Relaxed structures from a DFT study of gaseous Rh(NH2); name: amidorhodium

They can include metastable forms and fragments. An ion may have rearranged or come apart. Learned potentials proposed many of the starting structures.

The neutral form of Rh(NH2) (2 H, 1 N and 1 Rh atoms, triplet), relaxed in ωB97X-D3(BJ):
4
pbc="F F F"
Rh 0.062 0.733 -1.541
N -0.004 -0.081 0.17
H 0.071 0.419 1.044
H -0.129 -1.071 0.327

The cation of Rh(NH2) (2 H, 1 N and 1 Rh atoms, charge +1, quartet), relaxed in ωB97X-D3(BJ):
4
pbc="F F F"
Rh 0.066 0.708 -1.583
N -0.007 -0.079 0.175
H 0.07 0.443 1.047
H -0.13 -1.073 0.36

The anion of Rh(NH2) (2 H, 1 N and 1 Rh atoms, charge -1, doublet), relaxed in ωB97X-D3(BJ):
4
pbc="F F F"
Rh 0.147 0.701 -1.525
N -0.337 -0.077 0.252
H 0.185 0.413 0.979
H 0.005 -1.038 0.294
